Relaxed structures: Fm-3m Al(100) on Pm-3n Nb3Sn(100)

18 cells of Al(100) on 5 of Nb3Sn(100), with [010] along [012]; the film is strained by −0.9% and −0.9% in the plane and +1.1% along its normal. The learned potential PET-MAD placed the film on the substrate, for up to three pairs of terminations. DFT then relaxed up to 6 Å on each side of the interface, with the rest of the substrate held and the rest of the film rigid, and the same atoms of each slab alone.

The interface (Al108Nb75Sn25), relaxed in r2SCAN+rVV10:
208
Lattice="5.2912 10.5823 0 -10.5823 5.2912 0 0 0 38.4" pbc="T T F"
Sn -2.651 2.638 7.363
Sn -7.942 7.929 7.363
Sn -2.651 7.929 7.363
Sn 2.641 7.929 7.363
Sn -2.651 13.221 7.363
Nb -9.339 5.28 7.662
Nb -6.545 5.284 7.671
Nb -4.048 5.28 7.662
Nb -1.253 5.284 7.671
Nb 1.244 5.28 7.662
Nb -6.545 10.575 7.671
Nb -4.048 10.572 7.662
Nb -1.253 10.575 7.671
Nb 1.244 10.572 7.662
Nb 4.038 10.575 7.671
Nb -0.005 2.642 8.691
Nb -5.296 7.933 8.691
Nb -0.005 7.933 8.691
Nb -5.296 13.224 8.691
Nb -0.005 13.224 8.691
Nb -7.939 3.971 10.057
Nb -2.648 3.971 10.057
Nb -7.938 6.607 10.063
Nb -2.647 6.607 10.063
Nb 2.644 6.607 10.063
Nb -7.939 9.263 10.057
Nb -2.648 9.263 10.057
Nb 2.643 9.263 10.057
Nb -2.647 11.899 10.063
Nb 2.644 11.899 10.063
Sn -5.291 5.288 10.206
Sn 0 5.288 10.206
Sn -5.291 10.58 10.206
Sn 0 10.58 10.206
Sn -5.291 15.871 10.206
Nb -0.003 2.642 11.414
Nb -5.294 7.933 11.414
Nb -0.003 7.934 11.414
Nb -5.294 13.225 11.414
Nb -0.003 13.225 11.414
Sn -2.646 2.646 12.748
Nb -9.26 5.291 12.748
Nb -6.614 5.291 12.748
Nb -3.968 5.291 12.748
Nb -1.323 5.291 12.748
Nb 1.323 5.291 12.748
Sn -7.937 7.937 12.748
Sn -2.646 7.937 12.748
Sn 2.646 7.937 12.748
Nb -6.614 10.582 12.748
Nb -3.968 10.582 12.748
Nb -1.323 10.582 12.748
Nb 1.323 10.582 12.748
Nb 3.968 10.582 12.748
Sn -2.646 13.228 12.748
Nb -0.009 2.642 14.05
Nb -5.285 7.939 14.039
Nb 0.003 7.949 14.07
Nb -5.288 13.23 14.062
Nb -0.003 13.222 14.081
Nb -7.96 6.592 15.349
Nb -7.912 9.283 15.348
Nb -7.912 3.976 15.367
Nb -2.627 3.974 15.377
Sn -5.287 5.279 15.399
Sn -0.002 5.302 15.387
Nb -2.664 6.604 15.376
Nb 2.626 6.607 15.36
Nb -2.61 9.273 15.368
Nb 2.66 9.279 15.36
Sn -5.277 10.592 15.387
Sn 0.005 10.59 15.434
Sn 5.284 10.58 15.393
Nb -2.653 11.9 15.372
Nb 2.618 11.906 15.388
Nb -5.268 7.944 16.744
Nb -0.013 2.649 16.773
Nb 0.007 7.945 16.813
Nb -5.287 13.23 16.788
Nb -5.287 2.648 16.852
Sn -2.66 2.641 17.934
Sn -7.928 7.93 17.854
Sn -2.608 7.961 17.91
Sn 2.654 7.955 17.87
Sn -2.646 13.228 17.891
Nb -9.27 5.31 18.022
Nb -6.604 5.285 18.037
Nb -1.325 5.288 18.033
Nb 1.316 5.293 18.015
Nb -6.603 10.564 18.003
Nb -3.968 5.324 18.067
Nb -3.962 10.593 18.062
Nb -1.299 10.6 18.111
Nb 1.302 10.59 18.13
Nb 3.959 10.591 18.061
Nb 0.009 2.619 19.45
Nb -5.255 7.966 19.363
Nb 0.033 7.94 19.649
Nb -5.281 13.194 19.591
Nb -5.272 2.68 19.772
Al 2.696 6.548 20.18
Al -8.003 4.025 20.251
Al -2.579 3.996 20.34
Al -7.94 6.625 20.327
Al -7.983 9.247 20.286
Al 2.65 9.258 20.335
Al -2.608 11.914 20.333
Al -2.642 6.645 20.364
Al -2.705 9.289 20.412
Al -2.6 1.325 20.464
Al -0.072 5.285 20.465
Al -5.339 5.404 20.497
Al -5.313 10.613 20.51
Al -5.285 15.768 20.473
Al -0.021 10.547 20.645
Al -5.73 8.42 21.895
Al 0.271 1.89 22.02
Al 1.099 6.982 22.239
Al -6.67 13.058 22.241
Al -4.05 13.14 22.296
Al -1.375 13.761 22.358
Al -4.193 4.079 22.547
Al -0.966 8.576 22.482
Al -1.903 5.423 22.746
Al -7.414 10.531 22.72
Al -8.559 5.184 22.792
Al 0.776 12.03 22.767
Al 0.518 4.34 22.851
Al -8.023 7.916 22.913
Al -1.931 11.116 22.931
Al -5.986 6.085 23.033
Al -3.454 7.635 23.032
Al 1.787 9.509 22.982
Al -1.997 2.512 23.111
Al 4.415 10.32 23.104
Al -4.533 10.413 23.154
Al 0.004 1.481 25.026
Al 0.881 7.623 24.989
Al -5.321 8.47 25.004
Al -0.028 10.236 25
Al -0.894 12.844 25.014
Al -4.428 14.655 25.047
Al -0.913 4.121 25.129
Al -7.062 4.853 25.117
Al 1.777 4.956 25.127
Al -4.347 5.818 25.086
Al -1.746 6.793 25.089
Al 3.505 8.508 25.062
Al -2.653 9.401 25.056
Al -6.214 11.186 25.114
Al 2.62 11.158 25.088
Al -3.551 12.066 25.076
Al -3.558 3.188 25.161
Al -7.925 7.549 25.374
Al -1.767 2.315 27.117
Al 0.878 3.197 27.117
Al -5.295 4.079 27.117
Al -2.649 4.961 27.117
Al -8.822 5.843 27.117
Al -0.004 5.843 27.117
Al -6.177 6.725 27.117
Al 2.642 6.724 27.117
Al -3.531 7.606 27.117
Al -0.886 8.488 27.117
Al -7.059 9.37 27.117
Al 1.76 9.37 27.117
Al -4.413 10.252 27.117
Al 4.406 10.252 27.117
Al -1.767 11.134 27.117
Al 0.878 12.016 27.117
Al -5.295 12.898 27.117
Al -2.649 13.779 27.117
Al -0.007 1.432 29.145
Al -3.534 3.196 29.145
Al -0.889 4.078 29.145
Al -7.062 4.96 29.145
Al 1.757 4.96 29.145
Al -4.416 5.842 29.145
Al -1.771 6.723 29.145
Al -7.944 7.605 29.145
Al 0.875 7.605 29.145
Al -5.298 8.487 29.145
Al 3.521 8.487 29.145
Al -2.652 9.369 29.145
Al -0.007 10.251 29.145
Al -6.18 11.133 29.145
Al 2.639 11.133 29.145
Al -3.534 12.015 29.145
Al -0.889 12.896 29.145
Al -4.416 14.66 29.145
Al -1.77 2.314 31.187
Al 0.876 3.196 31.187
Al -5.297 4.077 31.187
Al -2.652 4.959 31.187
Al -8.825 5.841 31.187
Al -0.006 5.841 31.187
Al -6.179 6.723 31.187
Al 2.639 6.723 31.187
Al -3.534 7.605 31.187
Al -0.888 8.487 31.187
Al -7.061 9.369 31.187
Al 1.758 9.368 31.187
Al -4.415 10.25 31.187
Al 4.403 10.25 31.187
Al -1.77 11.132 31.187
Al 0.876 12.014 31.187
Al -5.297 12.896 31.187
Al -2.652 13.778 31.187

The strained slab of Fm-3m Al(100) alone (Al108), relaxed in r2SCAN+rVV10:
108
Lattice="5.2912 10.5823 0 -10.5823 5.2912 0 0 0 24" pbc="T T F"
Al 0.017 1.447 6.95
Al -3.511 3.211 6.95
Al -0.865 4.092 6.95
Al -7.038 4.974 6.95
Al 1.78 4.974 6.95
Al -4.393 5.856 6.95
Al -1.747 6.738 6.95
Al -7.92 7.62 6.95
Al 0.899 7.62 6.95
Al -5.274 8.502 6.95
Al 3.544 8.502 6.95
Al -2.629 9.383 6.95
Al 0.017 10.265 6.95
Al -6.156 11.147 6.95
Al 2.662 11.147 6.95
Al -3.511 12.029 6.95
Al -0.865 12.911 6.95
Al -4.393 14.675 6.95
Al -1.747 2.329 8.998
Al 0.899 3.211 8.998
Al -5.274 4.092 8.998
Al -2.629 4.974 8.998
Al -8.802 5.856 8.998
Al 0.017 5.856 8.998
Al -6.156 6.738 8.998
Al 2.662 6.738 8.998
Al -3.511 7.62 8.998
Al -0.865 8.502 8.998
Al -7.038 9.383 8.998
Al 1.78 9.384 8.998
Al -4.393 10.265 8.998
Al 4.426 10.265 8.998
Al -1.747 11.147 8.998
Al 0.899 12.029 8.998
Al -5.274 12.911 8.998
Al -2.629 13.793 8.998
Al 0.017 1.447 11.033
Al -3.51 3.211 11.033
Al -0.865 4.092 11.033
Al -7.038 4.974 11.033
Al 1.781 4.974 11.033
Al -4.392 5.856 11.033
Al -1.747 6.738 11.033
Al -7.92 7.62 11.033
Al 0.899 7.62 11.033
Al -5.274 8.502 11.033
Al 3.545 8.502 11.033
Al -2.628 9.384 11.033
Al 0.017 10.265 11.033
Al -6.156 11.147 11.033
Al 2.663 11.147 11.033
Al -3.51 12.029 11.033
Al -0.865 12.911 11.033
Al -4.392 14.675 11.033
Al -1.746 2.329 13.015
Al 0.899 3.211 13.015
Al -5.274 4.093 13.015
Al -2.628 4.974 13.015
Al -8.801 5.856 13.015
Al 0.017 5.856 13.015
Al -6.156 6.738 13.015
Al 2.663 6.738 13.015
Al -3.51 7.62 13.015
Al -0.864 8.502 13.015
Al -7.037 9.384 13.015
Al 1.781 9.384 13.015
Al -4.392 10.265 13.015
Al 4.427 10.265 13.015
Al -1.746 11.147 13.015
Al 0.899 12.029 13.015
Al -5.274 12.911 13.015
Al -2.628 13.793 13.015
Al 0.014 1.446 15.043
Al -3.513 3.21 15.043
Al -0.868 4.091 15.043
Al -7.041 4.973 15.043
Al 1.778 4.973 15.043
Al -4.395 5.855 15.043
Al -1.75 6.737 15.043
Al -7.923 7.619 15.043
Al 0.896 7.619 15.043
Al -5.277 8.501 15.043
Al 3.542 8.501 15.043
Al -2.631 9.383 15.043
Al 0.014 10.265 15.043
Al -6.159 11.146 15.043
Al 2.66 11.146 15.043
Al -3.513 12.028 15.043
Al -0.868 12.91 15.043
Al -4.395 14.674 15.043
Al -1.749 2.327 17.085
Al 0.897 3.209 17.085
Al -5.276 4.091 17.085
Al -2.631 4.973 17.085
Al -8.804 5.855 17.085
Al 0.015 5.855 17.085
Al -6.158 6.737 17.085
Al 2.66 6.737 17.085
Al -3.513 7.618 17.085
Al -0.867 8.5 17.085
Al -7.04 9.382 17.085
Al 1.779 9.382 17.085
Al -4.394 10.264 17.085
Al 4.424 10.264 17.085
Al -1.749 11.146 17.085
Al 0.897 12.028 17.085
Al -5.276 12.91 17.085
Al -2.631 13.791 17.085

The interface (Al108Nb75Sn25), relaxed in r2SCAN+rVV10:
208
Lattice="5.2912 10.5823 0 -10.5823 5.2912 0 0 0 38.4" pbc="T T F"
Nb -0.02 2.636 7.125
Nb -5.311 7.927 7.125
Nb -0.02 7.927 7.125
Nb -5.311 13.218 7.125
Nb -0.02 13.218 7.125
Sn -5.293 5.283 8.111
Sn -0.002 5.283 8.111
Sn -5.293 10.574 8.111
Sn -0.002 10.574 8.111
Sn -5.293 15.865 8.111
Nb -2.649 1.393 8.396
Nb -2.647 3.886 8.383
Nb -7.94 6.684 8.396
Nb -2.649 6.684 8.396
Nb 2.643 6.684 8.396
Nb -7.938 9.177 8.383
Nb -2.647 9.177 8.383
Nb 2.644 9.177 8.383
Nb -2.649 11.975 8.396
Nb -2.647 14.468 8.383
Nb 0.001 2.639 9.562
Nb -5.29 7.93 9.562
Nb 0.001 7.93 9.562
Nb -5.29 13.221 9.562
Nb 0.001 13.221 9.562
Nb -9.259 5.288 10.887
Nb -6.614 5.29 10.887
Nb -3.968 5.288 10.887
Nb -1.322 5.29 10.887
Nb 1.323 5.288 10.887
Nb -6.614 10.581 10.887
Nb -3.968 10.58 10.887
Nb -1.322 10.581 10.887
Nb 1.323 10.58 10.887
Nb 3.969 10.581 10.887
Sn -2.643 2.644 11.003
Sn -7.935 7.935 11.003
Sn -2.643 7.935 11.003
Sn 2.648 7.935 11.003
Sn -2.643 13.226 11.003
Nb -5.291 2.646 12.256
Nb 0 2.646 12.256
Nb -5.291 7.937 12.256
Nb 0 7.937 12.256
Nb -5.291 13.228 12.256
Sn 0 0 13.578
Nb -2.646 1.323 13.578
Nb -7.937 3.968 13.578
Nb -2.646 3.968 13.578
Sn -5.291 5.291 13.578
Sn 0 5.291 13.578
Nb -7.937 6.614 13.578
Nb -2.646 6.614 13.578
Nb 2.646 6.614 13.578
Nb -7.937 9.259 13.578
Nb -2.646 9.259 13.578
Nb 2.646 9.259 13.578
Sn -5.291 10.582 13.578
Sn 0 10.582 13.578
Nb -2.646 11.905 13.578
Nb -0.006 2.643 14.937
Nb -5.275 7.939 14.927
Nb -0.008 7.927 14.906
Nb -5.262 13.225 14.948
Nb -5.298 2.65 14.965
Sn -2.648 2.655 16.22
Nb -9.272 5.291 16.197
Nb -6.611 5.314 16.204
Nb -3.977 5.281 16.21
Nb -1.317 5.302 16.201
Nb 1.311 5.27 16.195
Sn -7.939 7.941 16.188
Sn 2.67 7.914 16.161
Nb -6.572 10.581 16.22
Nb -3.945 10.571 16.195
Nb -1.299 10.595 16.22
Nb 1.323 10.564 16.171
Nb 3.977 10.584 16.174
Sn -2.641 7.933 16.254
Sn -2.64 13.237 16.283
Nb 0.02 7.912 17.518
Nb 0.009 2.625 17.632
Nb -5.293 7.947 17.552
Nb -5.267 2.638 17.685
Nb -5.305 13.22 17.681
Sn -5.339 5.304 18.724
Sn 0.1 10.547 18.726
Sn 5.23 10.55 18.722
Sn -0.007 5.256 18.751
Nb 2.631 6.574 18.8
Nb 2.642 9.145 18.753
Nb -7.845 9.296 18.809
Sn -5.171 10.597 18.753
Nb 2.694 11.82 18.757
Nb -8.012 4.075 18.932
Nb -8.006 6.731 18.857
Nb -2.531 9.239 18.926
Nb -2.652 3.894 18.958
Nb -2.676 6.594 18.952
Nb -2.535 11.959 18.986
Al 0.057 7.957 20.242
Al -5.116 7.865 20.326
Al -0.856 2.452 20.693
Al 3.834 7.712 20.94
Al -1.118 13.643 20.879
Al -3.741 2.174 20.998
Al -3.982 13.274 21.028
Al -4.102 4.954 21.194
Al -1.429 5.291 21.204
Al -9.634 5.514 21.192
Al -6.955 5.792 21.176
Al 1.52 5.852 21.245
Al -8.658 8.219 21.179
Al -6.485 10.111 21.183
Al 3.07 10.327 21.17
Al -3.56 10.507 21.204
Al -0.891 10.974 21.184
Al -2.45 7.934 21.361
Al -0.401 7.089 23.033
Al -2.387 3.547 23.133
Al 0.304 4.277 23.091
Al -6.704 7.931 23.127
Al 2.17 8.035 23.146
Al 1.176 10.639 23.114
Al -5.086 11.572 23.108
Al -5.744 14.289 23.066
Al -1.37 1.035 23.237
Al -5.027 2.666 23.241
Al -8.315 4.347 23.208
Al -4.173 8.819 23.226
Al -2.361 12.297 23.176
Al -3.123 6.224 23.342
Al -1.484 9.65 23.325
Al -5.731 5.307 23.372
Al -9.29 7.008 23.396
Al -7.658 10.6 23.441
Al -3.176 1.764 25.226
Al -0.539 2.688 25.23
Al -10.231 5.279 25.248
Al -1.392 5.306 25.212
Al 1.192 6.216 25.24
Al -4.949 7.077 25.247
Al 0.364 8.841 25.18
Al -5.821 9.719 25.238
Al 2.993 9.728 25.213
Al -3.21 10.602 25.24
Al -0.539 11.478 25.227
Al -6.721 12.402 25.223
Al -4.073 13.239 25.189
Al -6.72 3.528 25.27
Al -4.025 4.39 25.279
Al -7.576 6.186 25.289
Al -2.301 7.951 25.29
Al -8.461 8.835 25.286
Al -1.418 0.898 27.221
Al -4.945 2.662 27.221
Al -2.3 3.544 27.221
Al -8.473 4.426 27.221
Al 0.346 4.426 27.221
Al -5.827 5.307 27.221
Al -3.181 6.189 27.221
Al -9.354 7.071 27.221
Al -0.536 7.071 27.221
Al -6.709 7.953 27.221
Al 2.11 7.953 27.221
Al -4.063 8.835 27.221
Al -1.418 9.717 27.221
Al -7.591 10.599 27.221
Al 1.228 10.599 27.221
Al -4.945 11.48 27.221
Al -2.299 12.362 27.221
Al -5.827 14.126 27.221
Al -3.184 1.779 29.249
Al -0.539 2.661 29.249
Al -6.712 3.543 29.249
Al -4.066 4.425 29.249
Al -10.239 5.306 29.249
Al -1.421 5.306 29.249
Al -7.594 6.188 29.249
Al 1.225 6.188 29.249
Al -4.948 7.07 29.249
Al -2.303 7.952 29.249
Al -8.476 8.834 29.249
Al 0.343 8.834 29.249
Al -5.83 9.716 29.249
Al 2.989 9.716 29.249
Al -3.185 10.598 29.249
Al -0.539 11.48 29.249
Al -6.712 12.361 29.249
Al -4.066 13.243 29.249
Al -1.42 0.897 31.291
Al -4.948 2.66 31.291
Al -2.302 3.542 31.291
Al -8.475 4.424 31.291
Al 0.344 4.424 31.291
Al -5.83 5.306 31.291
Al -3.184 6.188 31.291
Al -9.357 7.07 31.291
Al -0.538 7.07 31.291
Al -6.711 7.951 31.291
Al 2.107 7.951 31.291
Al -4.066 8.833 31.291
Al -1.42 9.715 31.291
Al -7.593 10.597 31.291
Al 1.225 10.597 31.291
Al -4.948 11.479 31.291
Al -2.302 12.361 31.291
Al -5.83 14.125 31.291
